Relaxed structures: Pnma CuSbS2(001) on Fm-3m RbI(100)

6 cells of CuSbS2(001) on 5 of RbI(100), with [010] along [001]; the film is strained by +0.9% and −2.9% in the plane and +1.3% along its normal. The learned potential PET-MAD placed the film on the substrate, for up to three pairs of terminations. DFT then relaxed up to 6 Å on each side of the interface, with the rest of the substrate held and the rest of the film rigid, and the same atoms of each slab alone.

The interface (48 Cu, 25 I, 25 Rb, 96 S and 48 Sb atoms), relaxed in r2SCAN+rVV10:
242
Lattice="5.1726 5.1726 0 -15.5178 10.3452 0 0 0 60.48" pbc="T T F"
Rb 0.001 0.005 7.808
I -2.587 2.59 7.784
I 2.586 2.59 7.784
Rb -5.171 5.177 7.808
Rb 0.001 5.177 7.808
I -7.759 7.763 7.784
I -2.587 7.763 7.784
Rb -10.344 10.35 7.808
Rb -5.171 10.35 7.808
I -7.759 12.936 7.784
Rb -2.576 2.596 11.447
Rb 2.597 2.596 11.447
Rb -7.748 7.769 11.447
Rb -2.576 7.769 11.447
Rb -7.748 12.942 11.447
I -5.178 5.175 11.454
I -0.005 5.175 11.454
I 5.168 5.175 11.454
I -10.35 10.347 11.454
I -5.178 10.347 11.454
Rb 0 0 15.112
I -2.586 2.586 15.112
I 2.586 2.586 15.112
Rb -5.173 5.173 15.112
Rb 0 5.173 15.112
I -7.759 7.759 15.112
I -2.586 7.759 15.112
Rb -10.345 10.345 15.112
Rb -5.173 10.345 15.112
I -7.759 12.931 15.112
Rb -2.575 2.542 18.721
I -0.017 5.156 18.697
I -10.309 10.279 18.727
Rb -7.796 12.939 18.732
Rb -7.704 7.674 18.76
Rb -2.625 7.768 18.795
I -5.218 10.36 18.827
Rb -12.921 12.891 18.766
I -5.134 5.105 18.885
I -10.357 15.5 18.872
Rb -0.057 5.187 22.199
Rb -10.26 10.213 22.259
I -2.564 2.52 22.399
I -7.644 7.6 22.401
I -2.669 7.804 22.432
I -12.915 12.87 22.352
I -7.831 12.957 22.407
Rb -5.28 10.409 22.497
Rb -5.063 5.027 22.757
Rb 5.14 5.16 22.767
Sb -1.008 3.614 25.603
Sb -7.942 5.33 25.589
Sb 1.51 6.132 25.604
Sb -5.38 7.894 25.589
Sb -12.222 9.68 25.613
Sb -9.731 12.173 25.614
S -2.721 5.239 25.904
S -9.636 6.967 25.929
S -0.119 7.841 25.906
S -7.02 9.584 25.929
S -13.953 11.271 25.961
S -11.324 13.901 25.962
Cu 2.361 2.76 27.049
Cu -1.933 7.053 27.038
Cu -0.213 0.162 27.136
Cu -4.516 4.465 27.078
Cu -8.834 8.782 27.053
Cu -6.24 11.361 27.102
S -7.838 12.961 27.139
S -1.806 1.758 27.168
S -6.115 6.067 27.219
S -3.532 8.656 27.178
S 0.768 4.355 27.271
S -10.43 10.38 27.287
S -4.015 3.939 29.234
S -1.448 6.544 29.225
S -8.33 8.254 29.231
S -5.739 10.835 29.241
S -12.65 12.574 29.232
Cu -2.387 2.34 29.287
Cu -6.708 6.661 29.314
Cu -4.112 9.238 29.292
Cu -8.408 13.534 29.267
S -10.039 15.135 29.252
Cu 0.167 4.958 29.355
Cu -11.037 10.99 29.359
S -0.553 3.091 30.457
S 2.034 5.678 30.457
S -4.863 7.402 30.457
S -11.76 9.126 30.457
S -2.277 9.988 30.457
S -9.174 11.713 30.457
Sb 1.135 1.356 30.925
Sb 3.721 3.943 30.925
Sb -3.175 5.667 30.925
Sb -10.072 7.391 30.925
Sb -0.589 8.253 30.925
Sb -7.486 9.977 30.925
Sb -2.508 2.534 32.787
Sb 0.079 5.12 32.787
Sb -6.818 6.844 32.787
Sb -4.232 9.431 32.787
Sb -11.129 11.155 32.787
Sb -8.542 13.741 32.787
S -0.82 0.797 33.257
S 1.767 3.383 33.257
S -5.13 5.108 33.257
S -2.544 7.694 33.257
S -9.441 9.418 33.257
S -6.854 12.004 33.257
Cu 1.026 1.535 34.387
Cu 3.613 4.122 34.387
Cu -3.284 5.846 34.387
Cu -10.181 7.57 34.387
Cu -0.698 8.432 34.387
Cu -7.595 10.156 34.387
S -1.659 4.248 34.483
S -8.556 5.972 34.483
S 0.927 6.834 34.483
S -5.97 8.558 34.483
S -12.867 10.282 34.483
S -10.28 12.869 34.483
S 0.499 2.094 36.535
S 3.086 4.68 36.535
S -3.811 6.404 36.535
S -10.708 8.129 36.535
S -1.225 8.991 36.535
S -8.122 10.715 36.535
Cu -1.129 3.69 36.626
Cu -8.025 5.414 36.626
Cu 1.458 6.276 36.626
Cu -5.439 8.001 36.626
Cu -12.336 9.725 36.626
Cu -9.75 12.311 36.626
S -2.975 2.95 37.758
S -0.388 5.536 37.758
S -7.285 7.261 37.758
S -4.699 9.847 37.758
S -11.596 11.571 37.758
S -9.009 14.157 37.758
Sb -0.347 0.382 38.229
Sb 2.239 2.968 38.229
Sb -4.657 4.692 38.229
Sb -2.071 7.279 38.229
Sb -8.968 9.003 38.229
Sb -6.382 11.589 38.229
Sb -1.022 3.511 40.093
Sb 1.565 6.097 40.093
Sb -5.332 7.821 40.093
Sb -12.229 9.545 40.093
Sb -2.746 10.407 40.093
Sb -9.643 12.132 40.093
S -2.709 5.243 40.564
S -9.606 6.967 40.564
S -0.123 7.829 40.564
S -7.02 9.553 40.564
S -13.916 11.278 40.564
S -11.33 13.864 40.564
Cu -0.246 0.197 41.695
Cu 2.34 2.783 41.695
Cu -4.556 4.507 41.695
Cu -1.97 7.093 41.695
Cu -8.867 8.818 41.695
Cu -6.281 11.404 41.695
S -1.866 1.795 41.789
S 0.72 4.381 41.789
S -6.176 6.106 41.789
S -3.59 8.692 41.789
S -10.487 10.416 41.789
S -7.901 13.002 41.789
S -4.021 3.954 43.837
S -1.434 6.54 43.837
S -8.331 8.264 43.837
S -5.745 10.851 43.837
S -12.642 12.575 43.837
S -10.055 15.161 43.837
Cu -2.401 2.351 43.932
Cu 0.185 4.938 43.932
Cu -6.711 6.662 43.932
Cu -4.125 9.248 43.932
Cu -11.022 10.972 43.932
Cu -8.436 13.559 43.932
S -0.553 3.091 45.063
S 2.034 5.678 45.063
S -4.863 7.402 45.063
S -11.76 9.126 45.063
S -2.277 9.988 45.063
S -9.174 11.713 45.063
Sb 1.135 1.356 45.531
Sb 3.721 3.943 45.531
Sb -3.175 5.667 45.531
Sb -10.072 7.391 45.531
Sb -0.589 8.253 45.531
Sb -7.486 9.977 45.531
Sb -2.508 2.534 47.393
Sb 0.079 5.12 47.393
Sb -6.818 6.844 47.393
Sb -4.232 9.431 47.393
Sb -11.129 11.155 47.393
Sb -8.542 13.741 47.393
S -0.82 0.797 47.863
S 1.767 3.383 47.863
S -5.13 5.108 47.863
S -2.544 7.694 47.863
S -9.441 9.418 47.863
S -6.854 12.004 47.863
Cu 1.022 1.539 48.975
Cu 3.608 4.125 48.975
Cu -3.288 5.849 48.975
Cu -10.185 7.573 48.975
Cu -0.702 8.435 48.975
Cu -7.599 10.16 48.975
S -1.659 4.253 49.075
S -8.556 5.977 49.075
S 0.927 6.839 49.075
S -5.97 8.564 49.075
S -12.867 10.288 49.075
S -10.28 12.874 49.075
S 0.467 2.113 51.091
S 3.053 4.7 51.091
S -3.844 6.424 51.091
S -10.741 8.148 51.091
S -1.257 9.01 51.091
S -8.154 10.734 51.091
Cu -1.136 3.709 51.229
Cu -8.033 5.434 51.229
Cu 1.45 6.296 51.229
Cu -5.446 8.02 51.229
Cu -12.343 9.744 51.229
Cu -9.757 12.331 51.229
S -2.955 2.942 52.355
S -0.369 5.528 52.355
S -7.266 7.252 52.355
S -4.679 9.838 52.355
S -11.576 11.563 52.355
S -8.99 14.149 52.355
Sb -0.294 0.287 52.709
Sb 2.292 2.873 52.709
Sb -4.605 4.598 52.709
Sb -2.019 7.184 52.709
Sb -8.915 8.908 52.709
Sb -6.329 11.494 52.709

The strained slab of Pnma CuSbS2(001) alone (48 Cu, 96 S and 48 Sb atoms), relaxed in r2SCAN+rVV10:
192
Lattice="5.1726 5.1726 0 -15.5178 10.3452 0 0 0 40.32" pbc="T T F"
Sb -1.061 3.596 6.603
Sb -7.958 5.32 6.603
Sb 1.525 6.182 6.603
Sb -5.372 7.906 6.603
Sb -12.269 9.631 6.603
Sb -9.682 12.217 6.603
S -2.716 5.247 6.955
S -9.613 6.971 6.955
S -0.129 7.834 6.956
S -7.026 9.558 6.956
S -13.923 11.282 6.955
S -11.337 13.869 6.955
Cu -0.205 0.152 8.097
Cu 2.382 2.738 8.097
Cu -4.515 4.462 8.097
Cu -1.929 7.048 8.097
Cu -8.826 8.772 8.097
Cu -6.239 11.359 8.097
S -1.8 1.75 8.199
S 0.786 4.336 8.199
S -6.111 6.06 8.199
S -3.525 8.647 8.199
S -10.422 10.371 8.199
S -7.835 12.957 8.199
S -4.008 3.927 10.241
S -1.422 6.514 10.241
S -8.319 8.238 10.241
S -5.732 10.824 10.241
S -12.629 12.548 10.241
S -10.043 15.135 10.241
Cu -2.383 2.332 10.307
Cu 0.203 4.918 10.307
Cu -6.694 6.643 10.307
Cu -4.107 9.229 10.307
Cu -11.004 10.953 10.307
Cu -8.418 13.539 10.307
S -0.54 3.074 11.458
S 2.046 5.661 11.458
S -4.851 7.385 11.458
S -11.748 9.109 11.458
S -2.265 9.971 11.458
S -9.161 11.695 11.458
Sb 1.147 1.339 11.926
Sb 3.734 3.926 11.926
Sb -3.163 5.65 11.926
Sb -10.06 7.374 11.926
Sb -0.577 8.236 11.926
Sb -7.474 9.96 11.926
Sb -2.495 2.517 13.788
Sb 0.091 5.103 13.788
Sb -6.806 6.827 13.788
Sb -4.22 9.414 13.788
Sb -11.117 11.138 13.788
Sb -8.53 13.724 13.788
S -0.807 0.78 14.258
S 1.779 3.366 14.258
S -5.118 5.091 14.258
S -2.532 7.677 14.258
S -9.428 9.401 14.258
S -6.842 11.987 14.258
Cu 1.039 1.518 15.388
Cu 3.625 4.105 15.388
Cu -3.272 5.829 15.388
Cu -10.169 7.553 15.388
Cu -0.686 8.415 15.388
Cu -7.582 10.139 15.388
S -1.647 4.231 15.484
S -8.544 5.955 15.484
S 0.939 6.817 15.484
S -5.958 8.541 15.484
S -12.855 10.265 15.484
S -10.268 12.852 15.484
S 0.512 2.077 17.535
S 3.098 4.663 17.535
S -3.799 6.387 17.535
S -10.696 8.111 17.535
S -1.213 8.974 17.535
S -8.109 10.698 17.535
Cu -1.116 3.673 17.627
Cu -8.013 5.397 17.627
Cu 1.47 6.259 17.627
Cu -5.427 7.984 17.627
Cu -12.324 9.708 17.627
Cu -9.737 12.294 17.627
S -2.963 2.933 18.759
S -0.376 5.519 18.759
S -7.273 7.244 18.759
S -4.687 9.83 18.759
S -11.584 11.554 18.759
S -8.997 14.14 18.759
Sb -0.335 0.365 19.23
Sb 2.252 2.951 19.23
Sb -4.645 4.675 19.23
Sb -2.059 7.262 19.23
Sb -8.956 8.986 19.23
Sb -6.37 11.572 19.23
Sb -1.01 3.494 21.093
Sb 1.577 6.08 21.093
Sb -5.32 7.804 21.093
Sb -12.217 9.528 21.093
Sb -2.734 10.39 21.093
Sb -9.631 12.115 21.093
S -2.697 5.226 21.565
S -9.594 6.95 21.565
S -0.111 7.812 21.565
S -7.007 9.536 21.565
S -13.904 11.261 21.565
S -11.318 13.847 21.565
Cu -0.234 0.179 22.695
Cu 2.353 2.766 22.695
Cu -4.544 4.49 22.695
Cu -1.958 7.076 22.695
Cu -8.855 8.801 22.695
Cu -6.269 11.387 22.695
S -1.854 1.778 22.79
S 0.733 4.364 22.79
S -6.164 6.089 22.79
S -3.578 8.675 22.79
S -10.475 10.399 22.79
S -7.888 12.985 22.79
S -4.008 3.937 24.838
S -1.422 6.523 24.838
S -8.319 8.247 24.838
S -5.733 10.834 24.838
S -12.629 12.558 24.838
S -10.043 15.144 24.838
Cu -2.389 2.334 24.933
Cu 0.197 4.92 24.933
Cu -6.699 6.645 24.933
Cu -4.113 9.231 24.933
Cu -11.01 10.955 24.933
Cu -8.423 13.541 24.933
S -0.54 3.074 26.064
S 2.046 5.661 26.064
S -4.851 7.385 26.064
S -11.748 9.109 26.064
S -2.265 9.971 26.064
S -9.161 11.695 26.064
Sb 1.147 1.339 26.532
Sb 3.734 3.926 26.532
Sb -3.163 5.65 26.532
Sb -10.06 7.374 26.532
Sb -0.577 8.236 26.532
Sb -7.474 9.96 26.532
Sb -2.495 2.517 28.394
Sb 0.091 5.103 28.394
Sb -6.806 6.827 28.394
Sb -4.22 9.414 28.394
Sb -11.117 11.138 28.394
Sb -8.53 13.724 28.394
S -0.807 0.78 28.864
S 1.779 3.366 28.864
S -5.118 5.091 28.864
S -2.532 7.677 28.864
S -9.428 9.401 28.864
S -6.842 11.987 28.864
Cu 1.034 1.522 29.976
Cu 3.62 4.108 29.976
Cu -3.276 5.832 29.976
Cu -10.173 7.556 29.976
Cu -0.69 8.418 29.976
Cu -7.587 10.143 29.976
S -1.647 4.236 30.076
S -8.544 5.96 30.076
S 0.939 6.822 30.076
S -5.958 8.547 30.076
S -12.854 10.271 30.076
S -10.268 12.857 30.076
S 0.479 2.096 32.092
S 3.065 4.683 32.092
S -3.832 6.407 32.092
S -10.728 8.131 32.092
S -1.245 8.993 32.092
S -8.142 10.717 32.092
Cu -1.124 3.692 32.23
Cu -8.02 5.417 32.23
Cu 1.463 6.279 32.23
Cu -5.434 8.003 32.23
Cu -12.331 9.727 32.23
Cu -9.745 12.313 32.23
S -2.943 2.925 33.355
S -0.357 5.511 33.355
S -7.253 7.235 33.355
S -4.667 9.821 33.355
S -11.564 11.546 33.355
S -8.978 14.132 33.355
Sb -0.282 0.27 33.71
Sb 2.304 2.856 33.71
Sb -4.593 4.58 33.71
Sb -2.006 7.167 33.71
Sb -8.903 8.891 33.71
Sb -6.317 11.477 33.71

The interface (48 Cu, 25 I, 25 Rb, 96 S and 48 Sb atoms), relaxed in r2SCAN+rVV10:
242
Lattice="5.1726 5.1726 0 -15.5178 10.3452 0 0 0 60.48" pbc="T T F"
I -2.587 2.59 7.837
I 2.586 2.59 7.837
I -7.759 7.763 7.837
I -2.587 7.763 7.837
I -7.759 12.936 7.837
Rb 0.001 0.005 7.861
Rb -5.171 5.177 7.861
Rb 0.001 5.177 7.861
Rb -10.344 10.35 7.861
Rb -5.171 10.35 7.861
Rb -2.576 2.596 11.499
Rb 2.597 2.596 11.499
I -5.178 5.175 11.507
I -0.005 5.175 11.507
I 5.168 5.175 11.507
Rb -7.748 7.769 11.499
Rb -2.576 7.769 11.499
I -10.35 10.347 11.507
I -5.178 10.347 11.507
Rb -7.748 12.942 11.499
Rb 0 0 15.164
I -2.586 2.586 15.164
I 2.586 2.586 15.164
Rb -5.173 5.173 15.164
Rb 0 5.173 15.164
I -7.759 7.759 15.164
I -2.586 7.759 15.164
Rb -10.345 10.345 15.164
Rb -5.173 10.345 15.164
I -7.759 12.931 15.164
Rb -7.714 12.902 18.714
Rb -2.562 2.583 18.782
I 0.067 5.13 18.831
I -5.167 5.198 18.816
Rb -2.525 7.724 18.764
I -10.311 10.332 18.756
Rb -7.818 7.672 18.902
I -5.204 10.232 18.918
Rb -12.95 12.857 18.872
I -10.358 15.439 18.886
I -7.541 12.979 22.194
I -2.476 2.643 22.31
I -2.409 7.817 22.293
Rb -10.159 10.427 22.338
Rb -4.994 5.204 22.466
Rb 0.112 5.222 22.56
Rb -10.338 15.393 22.597
Rb -5.208 10.132 22.685
I -12.866 12.699 22.744
I -7.967 7.642 22.883
Cu -9.271 7.641 25.238
Cu -13.607 11.978 25.243
S 0.093 2.969 25.312
S -10.983 9.111 25.306
S -6.723 4.807 25.437
S 2.792 5.536 25.381
S -4.29 7.326 25.377
S -8.537 11.564 25.354
S -0.598 6.328 25.794
Cu -2.716 5.874 25.962
Cu -0.113 8.418 26.07
S -14.326 9.977 26.091
Cu -6.968 10.152 26.101
Cu -11.207 14.427 26.147
S -4.909 10.875 26.185
S -3.255 3.85 26.663
S -11.93 12.425 26.695
S -7.65 8.154 26.761
Sb -7.623 13.412 26.828
Sb 0.917 4.756 26.888
Sb -3.382 9.121 26.939
Sb -1.544 2.104 27.029
Sb -10.172 10.734 27.096
Sb -5.886 6.486 27.158
Sb -2.662 5.851 29.034
Sb -9.56 7.585 28.973
Sb -0.087 8.424 29.028
Sb -13.844 11.881 28.979
Sb -6.997 10.2 29.069
Sb -11.284 14.486 29.068
S -0.984 4.158 29.464
S -7.901 5.868 29.474
S 1.585 6.726 29.455
S -5.308 8.489 29.485
S -12.203 10.172 29.478
S -9.605 12.784 29.47
Cu -1.755 2.323 30.6
Cu 0.831 4.91 30.6
Cu -6.066 6.634 30.6
Cu -3.479 9.22 30.6
Cu -10.376 10.944 30.6
Cu -7.79 13.531 30.6
S -0.13 0.725 30.696
S 2.456 3.311 30.696
S -4.441 5.035 30.696
S -1.855 7.622 30.696
S -8.752 9.346 30.696
S -6.165 11.932 30.696
S -2.282 2.882 32.747
S 0.304 5.468 32.747
S -6.593 7.192 32.747
S -4.006 9.778 32.747
S -10.903 11.503 32.747
S -8.317 14.089 32.747
Cu -3.91 4.478 32.839
Cu -1.324 7.064 32.839
Cu -8.221 8.789 32.839
Cu -15.117 10.513 32.839
Cu -5.634 11.375 32.839
Cu -12.531 13.099 32.839
S 1.14 2.014 33.97
S 3.727 4.6 33.97
S -3.17 6.324 33.97
S -10.067 8.049 33.97
S -0.584 8.911 33.97
S -7.48 10.635 33.97
Sb -0.542 3.756 34.442
Sb -7.439 5.48 34.442
Sb 2.044 6.342 34.442
Sb -4.853 8.066 34.442
Sb -11.749 9.791 34.442
Sb -9.163 12.377 34.442
Sb -3.803 4.298 36.305
Sb -1.217 6.885 36.305
Sb -8.114 8.609 36.305
Sb -15.011 10.333 36.305
Sb -5.527 11.195 36.305
Sb -12.424 12.919 36.305
S -1.18 1.72 36.776
S 1.406 4.306 36.776
S -5.491 6.031 36.776
S -2.904 8.617 36.776
S -9.801 10.341 36.776
S -7.215 12.928 36.776
Cu -0.441 3.571 37.907
Cu -7.338 5.295 37.907
Cu 2.145 6.157 37.907
Cu -4.752 7.881 37.907
Cu -11.648 9.605 37.907
Cu -9.062 12.192 37.907
S -2.061 5.169 38.001
S -8.958 6.893 38.001
S 0.525 7.755 38.001
S -6.372 9.48 38.001
S -13.269 11.204 38.001
S -10.682 13.79 38.001
S 0.095 3.017 40.05
S -6.802 4.742 40.05
S 2.681 5.604 40.05
S -4.216 7.328 40.05
S -11.113 9.052 40.05
S -8.526 11.639 40.05
Cu -2.596 5.725 40.145
Cu -9.493 7.449 40.145
Cu -0.01 8.312 40.145
Cu -6.907 10.036 40.145
Cu -13.803 11.76 40.145
Cu -11.217 14.346 40.145
S -3.334 3.879 41.276
S -0.748 6.466 41.276
S -7.645 8.19 41.276
S -14.541 9.914 41.276
S -5.058 10.776 41.276
S -11.955 12.5 41.276
Sb -1.646 2.144 41.743
Sb 0.94 4.731 41.743
Sb -5.957 6.455 41.743
Sb -3.371 9.041 41.743
Sb -10.267 10.765 41.743
Sb -7.681 13.351 41.743
Sb -2.703 5.908 43.606
Sb -9.6 7.632 43.606
Sb -0.117 8.494 43.606
Sb -7.013 10.219 43.606
Sb -13.91 11.943 43.606
Sb -11.324 14.529 43.606
S -1.015 4.171 44.076
S -7.912 5.895 44.076
S 1.571 6.757 44.076
S -5.325 8.482 44.076
S -12.222 10.206 44.076
S -9.636 12.792 44.076
Cu -1.755 2.323 45.206
Cu 0.831 4.91 45.206
Cu -6.066 6.634 45.206
Cu -3.479 9.22 45.206
Cu -10.376 10.944 45.206
Cu -7.79 13.531 45.206
S -0.13 0.725 45.302
S 2.456 3.311 45.302
S -4.441 5.035 45.302
S -1.855 7.622 45.302
S -8.752 9.346 45.302
S -6.165 11.932 45.302
S -2.282 2.882 47.353
Cu -3.91 4.478 47.445
S 0.304 5.468 47.353
Cu -1.324 7.064 47.445
S -6.593 7.192 47.353
Cu -8.221 8.789 47.445
S -4.006 9.778 47.353
Cu -15.117 10.513 47.445
Cu -5.634 11.375 47.445
S -10.903 11.503 47.353
Cu -12.531 13.099 47.445
S -8.317 14.089 47.353
S 1.164 1.993 48.564
S 3.75 4.58 48.564
S -3.147 6.304 48.564
S -10.043 8.028 48.564
S -0.56 8.89 48.564
S -7.457 10.614 48.564
Sb -0.518 3.706 49.006
Sb -7.415 5.43 49.006
Sb 2.068 6.292 49.006
Sb -4.829 8.016 49.006
Sb -11.726 9.741 49.006
Sb -9.139 12.327 49.006
Sb -3.692 4.277 51.013
Sb -1.106 6.863 51.013
Sb -8.003 8.587 51.013
Sb -14.899 10.312 51.013
Sb -5.416 11.174 51.013
Sb -12.313 12.898 51.013
S -1.075 1.641 51.546
S 1.511 4.228 51.546
S -5.386 5.952 51.546
S -2.799 8.538 51.546
S -9.696 10.262 51.546
S -7.11 12.849 51.546
Cu -0.54 3.691 52.057
Cu -7.437 5.415 52.057
Cu 2.046 6.277 52.057
Cu -4.85 8.001 52.057
Cu -11.747 9.725 52.057
Cu -9.161 12.312 52.057
S -2.011 5.181 52.699
S -8.908 6.905 52.699
S 0.575 7.767 52.699
S -6.322 9.491 52.699
S -13.218 11.216 52.699
S -10.632 13.802 52.699

The strained slab of Pnma CuSbS2(001) alone (48 Cu, 96 S and 48 Sb atoms), relaxed in r2SCAN+rVV10:
192
Lattice="5.1726 5.1726 0 -15.5178 10.3452 0 0 0 40.96" pbc="T T F"
S 0.077 2.99 6.707
S 2.768 5.681 6.709
S -6.792 4.831 6.841
S -4.245 7.378 6.842
S -11.124 9.123 6.796
S -8.538 11.711 6.794
S -0.635 6.391 7.091
Cu -9.621 7.63 7.391
Cu -7.048 10.204 7.386
Cu -13.924 11.898 7.369
Cu -11.316 14.506 7.372
Cu -2.712 5.889 7.461
Cu -0.133 8.468 7.454
S -5.014 10.769 7.942
S -14.484 9.896 8.027
S -11.921 12.504 7.98
S -7.621 8.206 8.065
S -3.304 3.887 8.16
Sb 0.888 4.87 8.187
Sb -1.568 2.155 8.453
Sb -5.917 6.503 8.518
Sb -3.321 9.08 8.47
Sb -10.225 10.812 8.463
Sb -7.614 13.373 8.476
Sb -2.672 5.874 10.53
Sb -9.594 7.608 10.526
Sb -0.098 8.446 10.527
Sb -7.006 10.195 10.526
Sb -13.902 11.923 10.524
Sb -11.321 14.505 10.524
S -0.996 4.181 10.938
S 1.573 6.749 10.937
S -7.912 5.903 10.958
S -5.321 8.493 10.958
S -12.221 10.217 10.95
S -9.636 12.802 10.951
Cu -1.78 2.356 12.09
Cu 0.806 4.942 12.09
Cu -6.091 6.666 12.09
Cu -3.505 9.253 12.09
Cu -10.401 10.977 12.09
Cu -7.815 13.563 12.09
S -0.156 0.757 12.186
S 2.431 3.344 12.186
S -4.466 5.068 12.186
S -1.88 7.654 12.186
S -8.777 9.379 12.186
S -6.19 11.965 12.186
S -2.307 2.914 14.238
S 0.279 5.5 14.238
S -6.618 7.225 14.238
S -4.031 9.811 14.238
S -10.928 11.535 14.238
S -8.342 14.121 14.238
Cu -3.935 4.511 14.329
Cu -1.349 7.097 14.329
Cu -8.246 8.821 14.329
Cu -15.143 10.545 14.329
Cu -5.659 11.407 14.329
Cu -12.556 13.132 14.329
S 1.115 2.046 15.461
S 3.702 4.633 15.461
S -3.195 6.357 15.461
S -10.092 8.081 15.461
S -0.609 8.943 15.461
S -7.506 10.667 15.461
Sb -0.567 3.788 15.932
Sb -7.464 5.513 15.932
Sb 2.019 6.375 15.932
Sb -4.878 8.099 15.932
Sb -11.775 9.823 15.932
Sb -9.188 12.41 15.932
Sb -3.828 4.331 17.796
Sb -1.242 6.917 17.796
Sb -8.139 8.642 17.796
Sb -15.036 10.366 17.796
Sb -5.553 11.228 17.796
Sb -12.45 12.952 17.796
S -1.205 1.753 18.267
S 1.381 4.339 18.267
S -5.516 6.063 18.267
S -2.929 8.65 18.267
S -9.826 10.374 18.267
S -7.24 12.96 18.267
Cu -0.466 3.603 19.398
Cu -7.363 5.327 19.398
Cu 2.12 6.19 19.398
Cu -4.777 7.914 19.398
Cu -11.674 9.638 19.398
Cu -9.087 12.224 19.398
S -2.086 5.202 19.492
S -8.983 6.926 19.492
S 0.5 7.788 19.492
S -6.397 9.512 19.492
S -13.294 11.236 19.492
S -10.707 13.823 19.492
S 0.07 3.05 21.54
S -6.827 4.774 21.54
S 2.656 5.636 21.54
S -4.241 7.361 21.54
S -11.138 9.085 21.54
S -8.552 11.671 21.54
Cu -2.621 5.758 21.635
Cu -9.518 7.482 21.635
Cu -0.035 8.344 21.635
Cu -6.932 10.068 21.635
Cu -13.829 11.793 21.635
Cu -11.242 14.379 21.635
S -3.359 3.912 22.766
S -0.773 6.498 22.766
S -7.67 8.222 22.766
S -14.567 9.947 22.766
S -5.083 10.809 22.766
S -11.98 12.533 22.766
Sb -1.672 2.177 23.234
Sb 0.915 4.763 23.234
Sb -5.982 6.487 23.234
Sb -3.396 9.074 23.234
Sb -10.293 10.798 23.234
Sb -7.706 13.384 23.234
Sb 1.582 1.63 25.096
Sb 4.169 4.216 25.096
Sb -2.728 5.941 25.096
Sb -9.625 7.665 25.096
Sb -0.142 8.527 25.096
Sb -7.039 10.251 25.096
S -1.04 4.204 25.566
S -7.937 5.928 25.566
S 1.546 6.79 25.566
S -5.351 8.514 25.566
S -12.247 10.239 25.566
S -9.661 12.825 25.566
Cu -1.78 2.356 26.696
Cu 0.806 4.942 26.696
Cu -6.091 6.666 26.696
Cu -3.505 9.253 26.696
Cu -10.401 10.977 26.696
Cu -7.815 13.563 26.696
S -0.156 0.757 26.792
S 2.431 3.344 26.792
S -4.466 5.068 26.792
S -1.88 7.654 26.792
S -8.777 9.379 26.792
S -6.19 11.965 26.792
S -2.307 2.914 28.844
S 0.279 5.5 28.844
S -6.618 7.225 28.844
S -4.031 9.811 28.844
S -10.928 11.535 28.844
S -8.342 14.121 28.844
Cu -3.935 4.511 28.935
Cu -1.349 7.097 28.935
Cu -8.246 8.821 28.935
Cu -15.143 10.545 28.935
Cu -5.659 11.407 28.935
Cu -12.556 13.132 28.935
S 1.139 2.026 30.055
S 3.725 4.612 30.055
S -3.172 6.337 30.055
S -10.069 8.061 30.055
S -0.585 8.923 30.055
S -7.482 10.647 30.055
Sb -0.543 3.738 30.497
Sb -7.44 5.463 30.497
Sb 2.043 6.325 30.497
Sb -4.854 8.049 30.497
Sb -11.751 9.773 30.497
Sb -9.164 12.359 30.497
Sb -3.717 4.309 32.504
Sb -1.131 6.896 32.504
Sb -8.028 8.62 32.504
Sb -14.925 10.344 32.504
Sb -5.442 11.206 32.504
Sb -12.338 12.931 32.504
S -1.1 1.674 33.037
S 1.486 4.26 33.037
S -5.411 5.985 33.037
S -2.824 8.571 33.037
S -9.721 10.295 33.037
S -7.135 12.881 33.037
Cu -0.565 3.723 33.547
Cu -7.462 5.447 33.547
Cu 2.021 6.309 33.547
Cu -4.876 8.034 33.547
Cu -11.772 9.758 33.547
Cu -9.186 12.344 33.547
S -2.036 5.213 34.19
S -8.933 6.938 34.19
S 0.55 7.8 34.19
S -6.347 9.524 34.19
S -13.244 11.248 34.19
S -10.657 13.834 34.19
